Relaxed structures from a DFT study of CH3C(CH3)O adsorbed on Si-terminated C54-TiSi2(111)

They can include metastable forms and reference structures, such as a clean host or a free molecule. Learned potentials proposed many of the starting structures, and made any amorphous part.

A slab (C3H6OSi48Ti24), relaxed in rev-vdW-DF2 with the first 30 atoms held:
82
Lattice="11.8869 0 0 -3.2621 11.4608 0 0 0 22.5" pbc="T T F"
Si 0.07 2.651 6
Si 6.014 2.651 6
Si 2.945 6.471 6
Si 8.889 6.471 6
Si -0.123 10.292 6
Si 5.82 10.292 6
Si 3.042 1.896 6.934
Si 8.986 1.896 6.934
Si -0.026 5.716 6.934
Si 5.917 5.716 6.934
Si 2.849 9.536 6.934
Si 8.792 9.536 6.934
Ti 5.072 0.384 7.256
Ti 11.016 0.384 7.256
Ti 2.004 4.204 7.256
Ti 7.947 4.204 7.256
Ti -1.065 8.024 7.256
Ti 4.879 8.024 7.256
Ti -0.968 3.448 8.19
Ti 4.975 3.448 8.19
Ti 1.907 7.269 8.19
Ti 7.85 7.269 8.19
Ti -1.162 11.089 8.19
Ti 4.782 11.089 8.19
Si 1.062 1.936 8.512
Si 7.005 1.936 8.512
Si 3.937 5.757 8.512
Si 9.88 5.757 8.512
Si 0.868 9.577 8.512
Si 6.812 9.577 8.512
Si 6.851 5.046 9.433
Si 3.991 1.206 9.451
Si 9.955 1.214 9.465
Si 0.924 5.019 9.468
Si -2.138 8.843 9.457
Si 3.796 8.849 9.452
Si 8.835 3.446 9.744
Si 2.938 3.46 9.728
Si -0.146 7.266 9.73
Si 5.791 7.289 9.726
Si 2.715 11.088 9.709
Si 8.678 11.095 9.745
Si -0.008 2.686 10.512
Si 2.828 6.523 10.544
Si 8.749 6.484 10.53
Si -0.254 10.34 10.546
Si 5.706 10.33 10.54
Si 5.901 2.733 10.605
Ti 7.926 1.166 11.055
Ti 4.874 5.025 11.111
Ti 1.792 8.821 11.12
Ti 7.749 8.819 11.121
Ti 2.022 1.196 11.163
Ti -1.08 4.968 11.158
Ti 4.931 0.408 11.882
Ti 10.863 0.453 11.91
Ti 1.91 4.25 11.899
Ti 7.777 4.308 11.917
Ti -1.185 8.093 11.887
Ti 4.726 8.088 11.893
Si 3.64 10.38 12.221
Si 3.987 2.779 12.284
Si 0.747 6.55 12.256
Si 6.676 6.586 12.262
Si -2.326 10.393 12.258
Si 9.601 2.688 12.468
Si 0.085 2.714 12.857
Si 3.084 6.425 12.907
Si 8.999 6.53 12.879
Si 0.01 10.249 12.914
Si 5.987 10.204 12.896
Si 6.319 2.249 12.979
O 8.647 3.469 13.768
C 7.506 2.863 14.465
H 8.469 0.916 14.688
H 6.554 4.812 14.722
C 7.984 1.688 15.303
C 6.861 3.942 15.321
H 7.136 1.226 15.83
H 5.964 3.542 15.816
H 8.713 2.046 16.05
H 7.57 4.279 16.096

A slab (C3H6OSi48Ti24), relaxed in rev-vdW-DF2 with the first 30 atoms held:
82
Lattice="11.8869 0 0 -3.2621 11.4608 0 0 0 22.5" pbc="T T F"
Si 0.07 2.651 6
Si 6.014 2.651 6
Si 2.945 6.471 6
Si 8.889 6.471 6
Si -0.123 10.292 6
Si 5.82 10.292 6
Si 3.042 1.896 6.934
Si 8.986 1.896 6.934
Si -0.026 5.716 6.934
Si 5.917 5.716 6.934
Si 2.849 9.536 6.934
Si 8.792 9.536 6.934
Ti 5.072 0.384 7.256
Ti 11.016 0.384 7.256
Ti 2.004 4.204 7.256
Ti 7.947 4.204 7.256
Ti -1.065 8.024 7.256
Ti 4.879 8.024 7.256
Ti -0.968 3.448 8.19
Ti 4.975 3.448 8.19
Ti 1.907 7.269 8.19
Ti 7.85 7.269 8.19
Ti -1.162 11.089 8.19
Ti 4.782 11.089 8.19
Si 1.062 1.936 8.512
Si 7.005 1.936 8.512
Si 3.937 5.757 8.512
Si 9.88 5.757 8.512
Si 0.868 9.577 8.512
Si 6.812 9.577 8.512
Si 9.929 1.223 9.443
Si 6.861 5.032 9.449
Si 3.981 1.2 9.476
Si 0.934 5.029 9.456
Si 3.788 8.839 9.454
Si -2.132 8.851 9.467
Si 2.924 3.456 9.731
Si 8.856 3.463 9.724
Si -0.14 7.271 9.735
Si 5.781 7.276 9.719
Si 2.735 11.101 9.728
Si 8.644 11.091 9.75
Si -0.06 2.687 10.515
Si 5.885 2.699 10.542
Si 2.816 6.526 10.549
Si 8.771 6.511 10.538
Si -0.216 10.328 10.496
Si 5.704 10.37 10.562
Ti 7.936 1.206 11.111
Ti -1.069 5.003 11.118
Ti 4.862 5.005 11.119
Ti 7.732 8.819 11.078
Ti 1.953 1.136 11.193
Ti 1.805 8.835 11.162
Ti 4.958 0.445 11.893
Ti 10.851 0.5 11.915
Ti 1.88 4.281 11.887
Ti 7.785 4.266 11.887
Ti -1.208 8.081 11.892
Ti 4.76 8.076 11.911
Si 6.705 6.552 12.215
Si 3.803 2.735 12.259
Si 9.733 2.775 12.27
Si 0.75 6.573 12.259
Si 3.729 10.439 12.262
Si -2.496 10.253 12.636
Si -0.108 10.346 12.832
Si 6.148 2.605 12.904
Si 0.174 2.706 12.857
Si 3.092 6.437 12.915
Si 9.044 6.403 12.894
Si 6.055 10.075 12.912
O 7.088 11.084 13.9
C 8.417 10.549 14.375
H 7.707 8.481 14.524
H 0.576 1.089 14.787
C 8.169 9.263 15.145
C 0.397 0.131 15.294
H 9.124 8.866 15.523
H -1.895 11.227 15.665
H 7.506 9.467 16.004
H 11.624 0.309 16.16

A slab (C3H6OSi48Ti24), relaxed in rev-vdW-DF2 with the first 30 atoms held:
82
Lattice="11.8869 0 0 -3.2621 11.4608 0 0 0 22.5" pbc="T T F"
Si 0.07 2.651 6
Si 6.014 2.651 6
Si 2.945 6.471 6
Si 8.889 6.471 6
Si -0.123 10.292 6
Si 5.82 10.292 6
Si 3.042 1.896 6.934
Si 8.986 1.896 6.934
Si -0.026 5.716 6.934
Si 5.917 5.716 6.934
Si 2.849 9.536 6.934
Si 8.792 9.536 6.934
Ti 5.072 0.384 7.256
Ti 11.016 0.384 7.256
Ti 2.004 4.204 7.256
Ti 7.947 4.204 7.256
Ti -1.065 8.024 7.256
Ti 4.879 8.024 7.256
Ti -0.968 3.448 8.19
Ti 4.975 3.448 8.19
Ti 1.907 7.269 8.19
Ti 7.85 7.269 8.19
Ti -1.162 11.089 8.19
Ti 4.782 11.089 8.19
Si 1.062 1.936 8.512
Si 7.005 1.936 8.512
Si 3.937 5.757 8.512
Si 9.88 5.757 8.512
Si 0.868 9.577 8.512
Si 6.812 9.577 8.512
Si 0.929 5.036 9.437
Si 6.911 5.042 9.437
Si 3.772 8.86 9.439
Si 3.99 1.211 9.457
Si 9.935 1.196 9.454
Si -2.132 8.849 9.462
Si 8.871 3.438 9.725
Si 2.918 3.454 9.726
Si -0.131 7.267 9.734
Si 5.765 7.287 9.736
Si 2.721 11.107 9.73
Si 8.672 11.093 9.724
Si -0.085 2.672 10.546
Si 5.904 2.667 10.531
Si 8.801 6.545 10.542
Si 5.704 10.342 10.516
Si -0.251 10.364 10.534
Si 2.859 6.516 10.743
Ti 4.926 4.97 11.043
Ti 1.986 1.195 11.124
Ti 7.933 1.172 11.121
Ti -1.075 4.997 11.115
Ti 1.769 8.835 11.068
Ti 7.741 8.833 11.159
Ti 10.88 0.432 11.889
Ti 4.914 0.478 11.902
Ti 1.756 4.197 11.853
Ti 7.835 4.258 11.876
Ti -1.163 8.066 11.908
Si 6.732 6.538 12.123
Si 0.882 6.563 12.202
Ti 4.663 8.008 12.151
Si -2.304 10.38 12.242
Si 3.583 10.408 12.231
Si 9.749 2.726 12.261
Si 3.764 2.779 12.346
Si 0.179 2.555 12.926
Si 6.114 2.684 12.898
Si 9.037 6.412 12.907
Si 0.04 10.23 12.89
Si 5.897 10.293 12.864
Si 3.521 5.223 13.182
O 4.226 7.532 13.872
C 3.996 6.378 14.681
H 6.094 5.79 14.767
H 1.928 6.961 15.045
C 5.253 5.996 15.444
C 2.816 6.639 15.609
H 5.072 5.096 16.051
H 5.539 6.822 16.116
H 2.561 5.728 16.171
H 3.082 7.434 16.326

A slab (C3H6OSi48Ti24), relaxed in rev-vdW-DF2 with the first 30 atoms held:
82
Lattice="11.8869 0 0 -3.2621 11.4608 0 0 0 22.5" pbc="T T F"
Si 0.07 2.651 6
Si 6.014 2.651 6
Si 2.945 6.471 6
Si 8.889 6.471 6
Si -0.123 10.292 6
Si 5.82 10.292 6
Si 3.042 1.896 6.934
Si 8.986 1.896 6.934
Si -0.026 5.716 6.934
Si 5.917 5.716 6.934
Si 2.849 9.536 6.934
Si 8.792 9.536 6.934
Ti 5.072 0.384 7.256
Ti 11.016 0.384 7.256
Ti 2.004 4.204 7.256
Ti 7.947 4.204 7.256
Ti -1.065 8.024 7.256
Ti 4.879 8.024 7.256
Ti -0.968 3.448 8.19
Ti 4.975 3.448 8.19
Ti 1.907 7.269 8.19
Ti 7.85 7.269 8.19
Ti -1.162 11.089 8.19
Ti 4.782 11.089 8.19
Si 1.062 1.936 8.512
Si 7.005 1.936 8.512
Si 3.937 5.757 8.512
Si 9.88 5.757 8.512
Si 0.868 9.577 8.512
Si 6.812 9.577 8.512
Si 3.966 1.219 9.439
Si -2.14 8.857 9.437
Si 3.842 8.862 9.437
Si 9.948 1.209 9.462
Si 0.922 5.031 9.457
Si 6.867 5.016 9.454
Si 2.915 3.466 9.73
Si 8.866 3.452 9.724
Si -0.151 7.275 9.727
Si 5.803 7.258 9.724
Si 2.697 11.107 9.737
Si 8.687 11.087 9.734
Si -0.057 2.724 10.533
Si 5.897 2.702 10.516
Si 2.836 6.487 10.53
Si 8.734 6.493 10.546
Si 5.733 10.365 10.542
Si -0.21 10.336 10.742
Ti 1.857 8.791 11.044
Ti 1.963 1.194 11.068
Ti -1.083 5.016 11.124
Ti 4.865 4.992 11.121
Ti 7.743 8.818 11.115
Ti 7.935 1.192 11.159
Ti 10.918 0.426 11.908
Ti 1.846 4.298 11.902
Ti 7.812 4.252 11.889
Ti -1.312 8.019 11.854
Ti 4.766 8.079 11.875
Si 3.664 10.358 12.124
Ti 4.856 0.368 12.151
Si 9.777 2.74 12.242
Si 3.776 2.768 12.231
Si -2.186 10.384 12.203
Si 6.681 6.547 12.261
Si 0.695 6.6 12.347
Si 0.234 2.59 12.889
Si 6.09 2.653 12.864
Si 8.998 6.376 12.927
Si 3.045 6.504 12.898
Si 5.97 10.233 12.907
Si 0.454 9.045 13.184
O 1.159 11.353 13.873
C 0.929 10.2 14.683
H 3.03 9.621 14.767
H -1.136 10.79 15.047
C 2.188 9.821 15.446
C -0.25 10.463 15.611
H 2.012 8.919 16.052
H 2.471 10.648 16.12
H -0.512 9.552 16.169
H 0.017 11.255 16.33

A slab (C3H6OSi48Ti24), relaxed in rev-vdW-DF2 with the first 30 atoms held:
82
Lattice="11.8869 0 0 -3.2621 11.4608 0 0 0 22.5" pbc="T T F"
Si 0.07 2.651 6
Si 6.014 2.651 6
Si 2.945 6.471 6
Si 8.889 6.471 6
Si -0.123 10.292 6
Si 5.82 10.292 6
Si 3.042 1.896 6.934
Si 8.986 1.896 6.934
Si -0.026 5.716 6.934
Si 5.917 5.716 6.934
Si 2.849 9.536 6.934
Si 8.792 9.536 6.934
Ti 5.072 0.384 7.256
Ti 11.016 0.384 7.256
Ti 2.004 4.204 7.256
Ti 7.947 4.204 7.256
Ti -1.065 8.024 7.256
Ti 4.879 8.024 7.256
Ti -0.968 3.448 8.19
Ti 4.975 3.448 8.19
Ti 1.907 7.269 8.19
Ti 7.85 7.269 8.19
Ti -1.162 11.089 8.19
Ti 4.782 11.089 8.19
Si 1.062 1.936 8.512
Si 7.005 1.936 8.512
Si 3.937 5.757 8.512
Si 9.88 5.757 8.512
Si 0.868 9.577 8.512
Si 6.812 9.577 8.512
Si 0.922 5.036 9.446
Si 3.995 1.223 9.481
Si 9.941 1.208 9.463
Si 6.862 5.033 9.458
Si 3.811 8.844 9.459
Si -2.14 8.854 9.457
Si 8.87 3.453 9.728
Si -0.148 7.276 9.734
Si 5.797 7.274 9.742
Si 2.731 11.075 9.718
Si 8.67 11.094 9.739
Si 2.918 3.459 9.752
Si -0.051 2.705 10.545
Si 5.914 2.691 10.516
Si 2.828 6.518 10.541
Si 8.775 6.53 10.535
Si -0.252 10.341 10.533
Si 5.702 10.353 10.55
Ti -1.069 5.009 11.112
Ti 1.798 8.824 11.122
Ti 7.743 8.828 11.132
Ti 1.993 1.199 11.151
Ti 7.928 1.198 11.166
Ti 4.868 4.971 11.161
Ti 10.867 0.445 11.907
Ti 4.948 0.456 11.852
Ti 1.826 4.272 11.881
Ti 7.819 4.272 11.872
Ti -1.208 8.095 11.901
Ti 4.737 8.082 11.905
Si 3.63 10.389 12.239
Si 9.773 2.758 12.257
Si 0.745 6.58 12.265
Si 6.676 6.553 12.271
Si -2.327 10.393 12.268
Si 3.695 2.663 12.627
Si 0.225 2.574 12.907
Si 6.183 2.613 12.925
Si 3.089 6.39 12.893
Si 9.019 6.431 12.893
Si 5.959 10.227 12.915
Si 0.01 10.282 12.887
O 3.864 2.818 14.323
C 5.258 2.773 14.71
H 5.426 4.936 14.821
H 5.214 0.613 14.987
C 5.617 4.05 15.445
C 5.51 1.521 15.536
H 6.678 4.052 15.736
H 6.575 1.433 15.804
H 5.002 4.134 16.358
H 4.915 1.567 16.464
